Relaxed structures: amorphous Al68Ta27Hf5 oxide

A learned potential made each cell by melting and quenching, and DFT then relaxed it at 0 K.

A cell of the glass, with its volume free (Al25Hf2O64Ta9), relaxed in r2SCAN+rVV10:
100
Lattice="10.6244 0 0 0 10.6244 0 0 0 10.6244" pbc="T T T"
O 7.422 4.859 0.223
O 6.511 0.88 0.278
O 9.121 10.372 0.408
O 3.976 2.207 0.628
O 0.141 7.482 0.626
O 2.574 5.648 0.655
O 4.314 10.08 0.876
Al 9.815 1.185 1.047
O 6.727 9.03 1.076
O 10.235 5.153 1.338
Ta 4.907 8.447 1.427
O 8.633 2.47 1.478
Al 6.889 1.94 1.695
Al 6.511 4.919 1.716
O 5.314 6.159 1.751
O 2.037 2.672 1.91
O 5.764 3.301 1.872
Al 3.615 5.879 2.048
Al 10.087 6.829 2.207
O 8.414 7.103 2.156
Al 3.952 2.877 2.286
Al 9.244 4.001 2.267
O 3.282 7.624 2.319
Al 7.638 8.526 2.502
O 10.563 0.813 2.606
O 7.754 4.651 2.981
O 0.359 8.206 3.015
O 3.579 4.479 3.101
Al 0.962 2.121 3.201
O 6.016 8.284 3.204
O 8.609 9.808 3.185
O 6.8 1.382 3.422
O 10.389 3.405 3.524
Al 2.359 8.382 3.621
Al 10.474 9.865 3.56
O 1.795 10.082 3.602
O 4.137 1.731 3.659
O 10.268 5.987 3.835
Al 7.8 0.249 4.348
O 4.018 9.215 4.304
Al 5.612 2.16 4.694
O 5.642 3.969 4.71
Al 7.191 4.887 4.679
Ta 3.161 0.211 4.818
O 1.638 1.658 4.773
Al 0.218 7.454 4.837
O 1.924 7.43 4.949
Al 3.811 4.664 4.959
O 4.378 6.398 5.002
Ta 5.559 7.817 5.039
O 1.883 4.539 5.095
Ta 0.067 4.582 5.169
O 6.995 6.6 5.162
O 10.2 9.095 5.215
O 9.186 0.825 5.299
O 6.825 9.778 5.354
O 8.498 4.109 5.564
O 4.518 1.139 6.027
O 6.782 1.842 6.025
O 10.475 6.241 6.211
Al 0.944 1.646 6.388
O 2.441 10.105 6.357
O 10.559 3.056 6.469
O 3.879 3.766 6.596
Al 9.448 10.006 6.599
Hf 8.569 2.362 6.723
O 5.201 8.634 6.789
Hf 6.206 0.023 7.155
O 0.194 0.312 7.268
O 9.128 8.398 7.429
O 2.222 1.622 7.549
Al 3.894 2.174 7.541
O 8.161 0.382 7.59
Al 10.11 6.899 7.752
O 3.631 6.289 8.107
Al 3.99 4.607 8.155
Ta 1.903 10.354 8.334
O 8.233 3.339 8.438
O 6.4 6.76 8.409
O 5.007 1.111 8.539
O 8.736 6.144 8.509
Ta 4.65 7.758 8.496
Al 7.777 7.871 8.504
O 5.643 4.311 8.586
O 3.295 9.089 8.569
O 0.799 6.573 8.839
O 6.506 9.367 8.833
O 3.272 3.285 9.032
Ta 7.342 4.878 9.013
O 0.64 9.421 9.324
O 2.745 0.713 9.795
O 0.953 3.961 9.923
O 8.472 8.381 9.981
Al 4.684 0.851 10.346
O 4.698 7.643 10.383
Al 10.054 8.894 10.444
Al 7.457 9.932 10.364
Ta 2.105 2.479 10.494
Ta 0.888 5.735 10.507
O 0.466 1.576 10.594

A cell of the glass, with its volume free (Al24HfO63Ta10), relaxed in r2SCAN+rVV10:
98
Lattice="10.434 0 0 0 10.434 0 0 0 10.434" pbc="T T T"
O 0.4 6.357 0.147
O 2.701 5.105 0.184
O 4.319 10.268 0.157
O 6.741 6.965 0.297
Al 0.31 10.413 0.257
O 8.46 1.889 0.393
Al 2.822 9.219 0.389
O 0.676 8.673 0.52
O 3.179 2.221 0.713
Al 9.146 3.507 0.655
O 3.352 7.615 0.958
Al 4.76 1.364 1.114
O 7.898 4.43 1.443
O 8.174 9.248 1.397
O 6.374 0.995 1.732
O 0.161 3.641 1.685
O 5.189 5.419 1.73
Al 0.152 7.174 1.748
Ta 3.364 5.996 1.824
O 10.288 0.484 1.884
Ta 8.151 0.797 2.091
Ta 6.996 5.893 2.077
O 8.825 6.788 2.062
O 2.495 9.811 2.098
O 1.367 6.109 2.55
O 4.177 1.523 2.842
O 2.977 4.238 2.77
Al 0.878 9.828 2.883
O 8.435 2.321 3.038
Al 8.415 8.344 2.964
O 10.274 8.431 3.092
Ta 0.978 4.258 3.235
O 6.782 7.42 3.365
Al 3.449 0.034 3.549
O 3.852 6.887 3.571
Al 3.449 2.837 3.74
O 7.969 10.009 3.741
O 1.662 2.511 3.937
O 4.96 9.558 3.874
O 6.837 4.569 3.993
Al 8.314 3.6 4.192
O 9.761 4.585 4.157
O 1.719 10.324 4.318
Al 6.467 10.064 4.652
Ta 4.971 7.673 4.811
O 4.037 3.816 5.145
O 3.579 1.222 5.241
O 1.593 5.008 5.209
Al 5.658 4.552 5.338
Al 1.798 1.261 5.421
O 8.656 2.487 5.536
O 6.596 8.63 5.683
O 6.299 0.957 5.773
O 5.419 6.192 5.834
O 9.3 7.154 5.96
O 3.825 8.584 6.052
Ta 0.416 6.1 6.312
O 1.364 2.703 6.379
Al 2.692 3.95 6.435
O 1.622 7.523 6.435
Al 7.935 1.264 6.645
Al 4.717 1.399 6.584
Al 10.069 2.905 6.566
O 6.225 3.593 6.666
O 1.43 0.198 6.881
O 9.653 4.525 6.927
O 8.636 9.957 6.912
Hf 7.876 8.034 7.12
Ta 2.457 9.001 7.341
O 9.595 1.638 7.609
O 3.889 2.757 7.582
O 2.064 5.115 7.657
Al 10.214 10.392 7.793
O 4.213 0.244 7.893
O 7.565 6.168 7.962
O 7.036 1.661 8.123
O 10.429 6.273 8.292
O 0.656 8.863 8.271
Al 8.83 5.015 8.438
O 5.949 8.116 8.428
Ta 5.917 3.464 8.544
O 5.103 5.125 8.913
O 3.254 8.591 8.997
Al 6.163 6.48 9.057
Al 5.095 9.591 9.073
O 1.694 3.002 9.172
O 7.546 4.015 9.233
O 8.715 8.096 9.161
Al 7.956 0.931 9.421
Ta 3.074 1.775 9.402
Ta 1.294 4.907 9.434
Al 10.423 7.713 9.443
O 9.535 0.099 9.478
O 9.9 4.158 9.627
O 6.787 10.047 9.706
O 5.132 2.231 9.844
O 1.864 0.28 9.891
Al 7.538 8.565 10.359

A cell of the glass, with its volume free (Al24Hf2O65Ta10), relaxed in r2SCAN+rVV10:
101
Lattice="10.8106 0 0 0 10.8106 0 0 0 10.8106" pbc="T T T"
O 3.621 7.379 0.205
Al 2.893 0.95 0.416
O 10.363 3.442 0.714
O 10.562 6.439 0.907
O 4.53 1.571 0.979
Al 10.5 1.655 0.987
O 1.446 1.9 0.992
O 2.232 4.746 0.984
O 10.106 9.375 0.978
Ta 6.369 1.586 1.05
Al 9.511 4.967 1.125
Hf 3.946 5.741 1.12
O 6.052 5.824 1.323
O 2.773 10.356 1.512
O 8.127 7.589 1.594
Al 9.841 7.799 1.75
O 9.24 1.011 1.982
O 7.249 2.774 2.238
O 6.609 0.356 2.565
Ta 6.731 7.099 2.645
Al 9.864 10.243 2.626
O 9.191 5.176 2.829
O 5.588 8.531 2.779
O 0.635 0.04 3.132
O 3.797 5.978 3.128
O 1.949 8.066 3.151
Ta 2.227 9.908 3.216
O 9.991 8.528 3.303
Al 5.667 10.099 3.575
Ta 8.046 1.636 3.722
O 4.015 10.579 3.841
O 1.025 5.274 3.886
Al 2.265 6.522 3.881
O 9.435 2.841 3.959
O 8.67 10.503 4.017
O 6.291 5.827 4.054
Ta 10.166 4.697 4.421
O 7.738 7.758 4.389
O 6.396 2.218 4.683
Al 4.636 5.784 4.802
Al 9.17 8.896 4.853
O 4.326 4.097 5.054
O 9.56 6.212 5.311
O 2.25 10.118 5.307
O 5.925 10.231 5.348
O 3.17 6.721 5.419
O 7.852 4.358 5.661
Ta 7.574 6.267 5.662
Al 4.017 10.607 5.699
O 10.734 8.939 5.752
O 8.333 1.311 5.861
Ta 5.262 2.907 6.071
O 4.127 1.504 6.181
O 10.423 3.587 6.182
O 5.675 6.118 6.36
Al 7.36 10.626 6.36
O 8.406 9.24 6.491
Ta 8.679 3.008 6.835
Ta 1.102 9.769 6.842
O 1.273 5.499 7.002
Al 2.477 6.681 7.056
O 0.692 0.723 7.32
O 3.695 10.019 7.343
O 8.026 6.874 7.368
O 6.786 2.853 7.454
O 1.869 8.224 7.728
O 4.53 4.049 7.796
Al 0.217 4.499 7.897
O 6.796 0.105 7.991
Al 5.166 5.712 8.012
O 9.193 4.515 8.125
Al 8.986 8.415 8.063
O 3.792 6.78 8.301
O 8.863 1.831 8.425
O 10.365 9.555 8.453
Al 4.234 0.124 8.707
Al 10.586 1.37 8.653
O 0.52 2.97 8.843
Al 6.979 1.711 8.931
O 5.067 1.623 8.978
Al 8.369 5.891 8.959
O 9.802 7.007 9.015
O 6.559 5.634 9.068
Al 4.388 3.197 9.344
O 7.882 8.637 9.385
Hf 3.188 8.497 9.474
Al 6.733 9.838 9.451
O 0.916 5.233 9.574
O 5.022 9.516 9.562
O 2.792 10.699 9.743
O 2.877 2.605 9.986
Al 0.348 6.811 10.077
O 1.206 8.357 10.23
Al 10.768 9.686 10.185
O 10.601 0.664 10.278
O 6.784 2.953 10.369
O 7.1 0.466 10.464
O 4.732 4.477 10.518
Ta 1.376 3.595 10.612
Al 6.569 4.771 10.656
O 8.317 5.211 10.704

A cell of the glass, with its volume free (Al25Hf2O64Ta9), relaxed in r2SCAN+rVV10:
100
Lattice="10.5878 0 0 0 10.5878 0 0 0 10.5878" pbc="T T T"
Al 9.084 1.848 0.117
O 0.903 7.301 0.223
O 3.982 9.013 0.34
O 1.47 2.738 0.637
O 10.321 0.691 0.672
O 5.479 6.396 0.791
Al 1.635 0.958 0.92
Al 2.122 4.411 0.942
O 9.257 8.489 1.026
O 3.84 3.856 1.163
O 3.471 0.975 1.33
Ta 10.153 6.714 1.333
O 6.08 2.826 1.549
Al 7.505 8.759 1.477
O 8.659 2.521 1.702
Al 4.424 10.039 1.74
O 8.046 10.475 1.881
O 1.326 5.45 2.115
O 5.838 8.893 2.065
Ta 10.03 9.98 2.185
Al 7.24 1.494 2.352
Ta 4.32 2.31 2.44
O 1.237 0.174 2.478
Al 5.977 6.443 2.46
O 7.639 7.204 2.511
O 5.569 0.764 2.595
O 9.403 5.253 2.64
O 0.004 8.103 3.028
Al 9.17 3.48 3.178
O 3.806 9.572 3.296
O 6.654 5.091 3.476
O 2.816 2.286 3.603
O 0.303 3.263 3.572
O 9.692 0.111 3.844
Al 1.177 4.824 3.782
Al 8.216 5.969 3.763
O 4.952 7.117 3.763
Al 5.423 8.895 3.89
O 7.794 2.137 3.957
O 5.164 2.958 4.136
Hf 0.916 1.292 4.29
O 2.888 5.009 4.396
O 7.123 9.068 4.479
Al 0.594 7.692 4.664
Al 3.645 6.564 4.805
O 2.349 7.789 4.797
Al 3.052 9.444 4.839
O 8.575 4.397 4.863
O 0.354 5.929 4.929
Ta 6.638 3.752 5.126
O 8.51 6.813 5.32
O 1.737 10.392 5.257
Hf 3.517 3.213 5.545
Al 8.318 1.383 5.576
O 4.674 9.345 5.582
O 9.99 1.726 5.672
O 1.764 2.371 5.837
O 10.29 8.597 5.926
Ta 8.2 8.667 5.905
O 5.366 4.653 6.139
O 7.27 2.545 6.398
O 4.317 7.013 6.435
O 4.488 1.95 6.614
Ta 9.72 5.388 6.619
O 8.165 10.505 6.571
Al 0.476 2.138 7.001
O 10.474 3.814 7.124
O 2.928 4.442 7.107
Al 5.171 8.642 7.137
O 6.92 8.183 7.199
Al 0.218 9.163 7.57
O 0.444 0.331 7.654
O 8.304 5.23 7.846
Ta 4.107 5.645 7.776
O 0.166 6.413 7.789
Al 4.787 1.059 8.018
O 5.936 10.318 7.986
O 3.417 10.519 8.187
O 9.202 8.894 8.297
O 1.605 2.332 8.477
O 1.596 8.474 8.475
Al 1.865 0.63 8.602
O 4.649 8.138 8.758
Ta 7.629 9.824 8.763
O 2.981 6.399 8.99
O 5.274 4.932 9.074
Al 1.269 6.688 9.169
Al 3.064 9.145 9.385
O 4.994 2.094 9.458
Al 8.631 4.603 9.457
Al 0.857 3.336 9.632
O 8.091 0.758 9.675
O 9.721 3.146 9.658
O 1.366 4.931 9.99
O 7.328 3.651 10.076
O 1.925 10.469 10.155
O 6.907 8.749 10.265
Ta 5.527 3.591 10.383
Al 5.278 7.872 10.432
O 9.212 5.828 10.58

A cell of the glass, with its volume free (Al24Hf2O65Ta10), relaxed in r2SCAN+rVV10:
101
Lattice="10.6356 0 0 0 10.6356 0 0 0 10.6356" pbc="T T T"
O 9.465 2.214 0.009
O 6.521 3.081 0.038
O 10.085 7.797 0.045
O 7.009 0.841 0.085
O 5.253 9.86 0.237
O 3.001 4.782 0.338
O 8.098 5.604 0.282
Al 0.565 9.194 0.446
Ta 5.187 1.377 0.484
Al 9.802 6.086 0.452
O 1.514 2.815 0.568
O 4.043 7.42 0.572
Al 6.621 4.695 0.72
Ta 3.498 9.125 0.908
O 3.453 0.526 1.289
O 8.055 9.34 1.268
Ta 10.572 1.921 1.419
O 10.548 10.564 1.505
O 4.43 2.841 1.644
Al 2.82 3.536 1.658
O 1.642 8.686 1.738
O 10.529 5.992 1.992
O 6.402 4.273 2.409
O 6.386 6.892 2.446
Al 7.379 8.243 2.464
O 10.445 3.394 2.615
Al 9.029 10.305 2.574
O 5.648 0.984 2.666
O 8.988 1.447 2.674
O 2.006 2.027 2.944
O 3.723 9.199 2.905
O 2.429 4.55 3.043
Al 5.672 2.81 3.09
Hf 3.591 0.741 3.324
O 8.868 7.769 3.335
Al 2.039 8.766 3.432
Al 6.788 5.606 3.536
O 7.372 9.683 3.573
Ta 10.216 6.39 3.748
O 8.482 5.109 3.772
O 1.125 7.434 4.009
Hf 8.964 3.099 4.095
O 7.06 2.291 4.192
Ta 1.479 3.5 4.241
O 9.811 9.963 4.224
Al 6.585 0.522 4.28
O 4.331 2.702 4.261
O 1.957 10.337 4.315
O 0.15 4.763 4.715
O 0.096 2.056 4.857
O 5.764 5.135 4.893
O 4.945 10.603 4.923
Al 0.415 0.309 5.017
Ta 8.378 8.727 5.228
O 7.002 7.464 5.296
Al 4.448 3.978 5.579
O 9.73 7.266 5.63
O 7.558 0.015 5.752
O 2.547 3.77 5.813
O 8.474 3.577 6.037
Al 5.757 6.401 6.222
O 2.009 6.663 6.372
O 4.833 7.951 6.589
O 4.141 5.471 6.667
Ta 4.456 10.027 6.679
O 0.465 10.55 6.703
O 5.44 3.115 6.795
Al 0.343 6.853 6.79
O 3.48 0.962 7.001
O 8.519 8.98 7.14
Al 2.343 5.004 7.206
Ta 7.169 3.589 7.29
Al 3.35 7.283 7.291
O 0.41 5.159 7.416
Al 7.534 0.031 7.548
O 2.878 9.067 7.506
O 6.735 5.578 7.582
O 5.82 10.244 7.838
O 0.286 8.133 7.989
O 7.508 1.777 8.1
Ta 1.313 10.041 8.28
Al 3.076 2.003 8.368
O 2.41 3.66 8.466
Al 9.78 4.926 8.572
O 8.956 6.496 8.613
O 3.043 6.341 8.755
O 1.701 1.089 8.924
O 8.384 3.892 8.859
Ta 9.203 8.492 8.953
O 8.169 10.167 9.146
Al 7.219 6.253 9.299
O 4.346 1.781 9.549
O 10.482 9.939 9.557
O 7.289 8.003 9.656
Al 7.87 2.22 9.857
Al 1.676 4.139 10.012
O 0.117 4.958 10.051
O 5.702 5.605 10.115
O 2.181 9.309 10.116
Al 3.982 6.019 10.198
Al 7.02 9.682 10.453
